Ti6Sn2O (P-3m1)

The starting structure is a guess, made by putting other elements into another crystal's structure, and relaxing or resizing it with learned potentials.

Method
Our DFT code relaxed the cell in r2SCAN, with our DFT code's soft PAW datasets, plane waves to 500 eV, Gaussian smearing of 0.1 eV. That geometry also served for the hybrid HSE06 (our DFT code). A copy was also relaxed with PBEsol (our DFT code) and the machine-learned potential SevenNet-l3i5.

Computing times, on virtual CPUs of a shared AMD EPYC server
Method | k-points | One run
r2SCAN (our DFT code) | 7×7×7 | 43 s on 1 CPU
r2SCAN (VASP) | 7×7×7 | not given
PBEsol (our DFT code) | 7×7×7 | 30 s on 1 CPU
r2SCAN (our DFT code, second run) | 7×7×7 | 65 s on 1 CPU
HSE06 (our DFT code) | 7×7×7 | 38 s on 8 CPUs
SevenNet-l3i5 | n/a | under 1 s on 1 CPU
PBEsol+DMFT (w2dynamics) | 8×6×6 | not given
One run is the wall time to compute the 9-atom cell from scratch, at fixed geometry with those k-points, plus any analysis of its bands, orbitals and charges, which differs between methods. DMFT's k-points and times are for primitive cells, which can have fewer atoms, and one run covers its bands and all the iterations of its loop.

HSE06 tends to make a metal's bands too wide and its moments too large, so a GGA is often nearer to measurement. The density of states is a broadened average over interpolated bands, and can be 20% or more from the value at the Fermi level itself.

Structure
data_Ti6Sn2O
_symmetry_space_group_name_H-M 'P-3m1'
_symmetry_Int_Tables_number 164
_cell_length_a 5.914
_cell_length_b 5.914
_cell_length_c 4.765
_cell_angle_alpha 90
_cell_angle_beta 90
_cell_angle_gamma 120
loop_
_atom_site_label
_atom_site_fract_x
_atom_site_fract_y
_atom_site_fract_z
O1 0 0 0
Ti1 0.1639 0.3279 0.2635
Sn1 0.6667 0.3333 0.2418

Properties
Formation energy (eV/atom): r2SCAN gives −0.953, PBEsol gives −0.961, SevenNet-l3i5 gives −0.942
Volume per atom (Å³): r2SCAN gives 16.04, PBEsol gives 15.65, SevenNet-l3i5 gives 16.20
Bulk modulus (GPa): PBEsol gives 139, SevenNet-l3i5 gives 119
Density of states at E_F (states/eV per atom): r2SCAN gives 0.85, HSE06 gives 0.55, PBEsol gives 0.99
Highest phonon at Γ (cm⁻¹): PBEsol gives 510, SevenNet-l3i5 gives 367

It has no band gap in r2SCAN, and the states at the Fermi level are mainly Ti d. It has none in HSE06 either. Dynamical mean-field theory (PBEsol+DMFT in w2dynamics; U = 4.6 eV and J = 0.57 eV on Ti d; a static U of 8 eV on O p) describes the paramagnet at 600 K. Such results depend on U and J, and some true Mott insulators stay metals. The paramagnet is a Fermi liquid. It has a mass enhancement of 1.3 and no large unscreened d moment.

Stability
At 0 K, PBEsol finds no imaginary vibration at the zone centre.